Relaxed structures: Fm-3m Au(100) on Pbca ZnSb(010)

12 cells of Au(100) on 2 of ZnSb(010), with [010] along [001]; the film is strained by +0.4% and −1.5% in the plane and +0.9% along its normal. The learned potential PET-MAD placed the film on the substrate, for up to three pairs of terminations. DFT then relaxed up to 6 Å on each side of the interface, with the rest of the substrate held and the rest of the film rigid, and the same atoms of each slab alone.

The interface (Au72Sb48Zn48), relaxed in r2SCAN+rVV10:
168
Lattice="0 8.0971 0 -12.3881 0 0 0 0 48" pbc="T T F"
Sb -11.53 0.856 7.222
Sb -5.336 0.856 7.222
Sb -8.433 3.196 7.221
Sb -2.239 3.196 7.221
Zn -6.75 4.98 8.18
Zn -0.556 4.98 8.18
Zn -9.844 7.169 8.185
Zn -3.65 7.169 8.185
Sb -10.257 4.704 8.797
Sb -4.063 4.704 8.797
Sb -7.156 7.444 8.798
Sb -0.962 7.444 8.798
Zn -9.204 1.381 8.973
Zn -3.01 1.381 8.973
Zn -12.303 2.669 8.976
Zn -6.108 2.669 8.976
Zn -9.092 5.067 11.162
Zn -2.898 5.067 11.162
Zn -12.187 7.082 11.166
Zn -5.993 7.082 11.166
Sb -10.209 0.886 11.377
Sb -4.015 0.886 11.377
Sb -7.113 3.166 11.38
Sb -0.919 3.166 11.38
Sb -11.507 4.934 12.626
Sb -5.313 4.934 12.626
Sb -8.41 7.211 12.626
Sb -2.216 7.211 12.626
Zn -6.435 1.024 12.794
Zn -0.241 1.024 12.794
Zn -9.532 3.025 12.794
Zn -3.338 3.025 12.794
Zn -6.435 5.072 15.024
Zn -0.241 5.072 15.024
Zn -9.532 7.073 15.024
Zn -3.338 7.073 15.024
Sb -11.507 0.886 15.193
Sb -5.313 0.886 15.193
Sb -8.41 3.163 15.193
Sb -2.216 3.163 15.193
Sb -10.172 4.934 16.471
Sb -3.978 4.934 16.471
Sb -7.075 7.211 16.471
Sb -0.881 7.211 16.471
Zn -9.05 1.024 16.64
Zn -2.856 1.024 16.64
Zn -12.147 3.025 16.64
Zn -5.953 3.025 16.64
Zn -9.05 5.072 18.87
Zn -2.856 5.072 18.87
Zn -12.147 7.073 18.87
Zn -5.953 7.073 18.87
Sb -10.172 0.886 19.038
Sb -3.978 0.886 19.038
Sb -7.075 3.163 19.038
Sb -0.881 3.163 19.038
Sb -11.507 4.934 20.317
Sb -5.313 4.934 20.317
Sb -8.41 7.211 20.317
Sb -2.216 7.211 20.317
Zn -6.435 1.024 20.486
Zn -0.241 1.024 20.486
Zn -9.532 3.025 20.486
Zn -3.338 3.025 20.486
Zn -6.435 5.072 22.716
Zn -0.241 5.072 22.716
Zn -9.532 7.073 22.716
Zn -3.338 7.073 22.716
Sb -11.507 0.886 22.884
Sb -5.313 0.886 22.884
Sb -8.41 3.163 22.884
Sb -2.216 3.163 22.884
Sb -10.202 4.923 24.145
Sb -0.891 7.214 24.112
Sb -3.973 4.925 24.18
Sb -7.088 7.225 24.171
Zn -9.061 1.02 24.324
Zn -2.845 1.042 24.34
Zn -5.929 3.026 24.298
Zn -12.19 3.005 24.373
Zn -12.171 7.208 26.483
Zn -2.896 4.88 26.618
Zn -9.178 5.03 26.581
Zn -6.024 7.312 26.622
Sb -3.999 0.864 26.691
Sb -7.139 3.265 26.662
Sb -10.133 0.861 26.776
Sb -0.909 3.075 26.813
Sb -5.3 5.043 27.915
Sb -2.151 7.153 27.856
Sb -11.579 4.997 27.957
Sb -8.309 7.166 27.992
Zn -9.628 3.018 28.25
Zn -0.129 0.915 28.262
Zn -3.501 2.897 28.268
Zn -6.763 1.743 28.717
Au -6.793 4.004 30.269
Au -0.582 5.944 30.265
Au -10.998 8.091 30.305
Au -4.694 1.894 30.354
Au -8.816 1.951 30.425
Au -10.904 3.914 30.398
Au -2.631 3.936 30.445
Au -8.931 6.038 30.363
Au -4.7 5.97 30.409
Au -6.741 7.964 30.4
Au -2.668 7.964 30.368
Au -0.653 1.963 30.473
Au -8.826 4.029 32.425
Au -10.925 6.023 32.436
Au -10.903 1.947 32.471
Au -2.683 1.892 32.477
Au -6.767 1.954 32.47
Au -4.738 3.958 32.497
Au -0.572 3.992 32.49
Au -6.8 5.979 32.472
Au -2.628 5.962 32.459
Au -8.873 8.023 32.471
Au -4.718 7.967 32.454
Au -0.589 7.968 32.472
Au -4.718 1.921 34.534
Au -0.594 1.935 34.519
Au -8.845 1.957 34.514
Au -2.655 3.949 34.539
Au -10.896 3.964 34.522
Au -6.797 3.966 34.536
Au -8.863 5.994 34.542
Au -4.71 5.986 34.543
Au -0.587 5.981 34.547
Au -10.916 8.022 34.541
Au -6.784 8.012 34.523
Au -2.661 8.001 34.532
Au -10.915 1.937 36.598
Au -6.786 1.937 36.598
Au -2.657 1.937 36.598
Au -8.851 3.961 36.598
Au -4.721 3.961 36.598
Au -0.592 3.961 36.598
Au -10.915 5.985 36.598
Au -6.786 5.985 36.598
Au -2.657 5.985 36.598
Au -8.851 8.01 36.598
Au -4.721 8.01 36.598
Au -0.592 8.01 36.598
Au -8.857 1.93 38.687
Au -4.728 1.93 38.687
Au -0.598 1.93 38.687
Au -10.922 3.954 38.687
Au -6.792 3.954 38.687
Au -2.663 3.954 38.687
Au -8.857 5.979 38.687
Au -4.728 5.979 38.687
Au -0.598 5.979 38.687
Au -10.922 8.003 38.687
Au -6.792 8.003 38.687
Au -2.663 8.003 38.687
Au -10.921 1.93 40.748
Au -6.791 1.93 40.748
Au -2.662 1.93 40.748
Au -8.856 3.954 40.748
Au -4.727 3.954 40.748
Au -0.597 3.954 40.748
Au -10.921 5.978 40.748
Au -6.791 5.978 40.748
Au -2.662 5.978 40.748
Au -8.856 8.003 40.748
Au -4.727 8.003 40.748
Au -0.597 8.003 40.748

The strained slab of Fm-3m Au(100) alone (Au72), relaxed in r2SCAN+rVV10:
72
Lattice="0 8.0971 0 -12.3881 0 0 0 0 24" pbc="T T F"
Au -8.846 1.937 6.874
Au -4.717 1.937 6.874
Au -0.588 1.938 6.874
Au -10.911 3.962 6.874
Au -6.782 3.962 6.874
Au -2.652 3.961 6.874
Au -8.847 5.987 6.874
Au -4.717 5.985 6.873
Au -0.588 5.985 6.874
Au -10.911 8.011 6.874
Au -6.782 8.01 6.874
Au -2.652 8.01 6.874
Au -10.913 1.938 8.918
Au -6.783 1.938 8.917
Au -2.654 1.937 8.918
Au -8.848 3.962 8.917
Au -4.718 3.962 8.918
Au -0.589 3.962 8.919
Au -10.912 5.986 8.918
Au -6.783 5.986 8.918
Au -2.654 5.986 8.918
Au -8.848 8.011 8.918
Au -4.718 8.01 8.918
Au -0.589 8.01 8.918
Au -8.848 1.938 10.966
Au -4.72 1.938 10.966
Au -0.59 1.938 10.967
Au -10.913 3.962 10.966
Au -6.784 3.962 10.966
Au -2.655 3.962 10.966
Au -8.849 5.987 10.966
Au -4.72 5.987 10.966
Au -0.59 5.987 10.967
Au -10.913 8.011 10.966
Au -6.784 8.011 10.966
Au -2.655 8.011 10.966
Au -10.914 1.938 13.041
Au -6.785 1.938 13.041
Au -2.656 1.938 13.041
Au -8.85 3.962 13.041
Au -4.72 3.962 13.041
Au -0.591 3.962 13.041
Au -10.914 5.987 13.041
Au -6.785 5.987 13.041
Au -2.656 5.987 13.041
Au -8.85 8.011 13.041
Au -4.72 8.011 13.041
Au -0.591 8.011 13.041
Au -8.856 1.931 15.13
Au -4.727 1.931 15.13
Au -0.597 1.931 15.13
Au -10.921 3.955 15.13
Au -6.791 3.955 15.13
Au -2.662 3.955 15.13
Au -8.856 5.98 15.13
Au -4.727 5.98 15.13
Au -0.597 5.98 15.13
Au -10.921 8.004 15.13
Au -6.791 8.004 15.13
Au -2.662 8.004 15.13
Au -10.92 1.931 17.191
Au -6.791 1.931 17.191
Au -2.661 1.931 17.191
Au -8.855 3.955 17.191
Au -4.726 3.955 17.191
Au -0.596 3.955 17.191
Au -10.92 5.98 17.191
Au -6.791 5.98 17.191
Au -2.661 5.98 17.191
Au -8.855 8.004 17.191
Au -4.726 8.004 17.191
Au -0.596 8.004 17.191
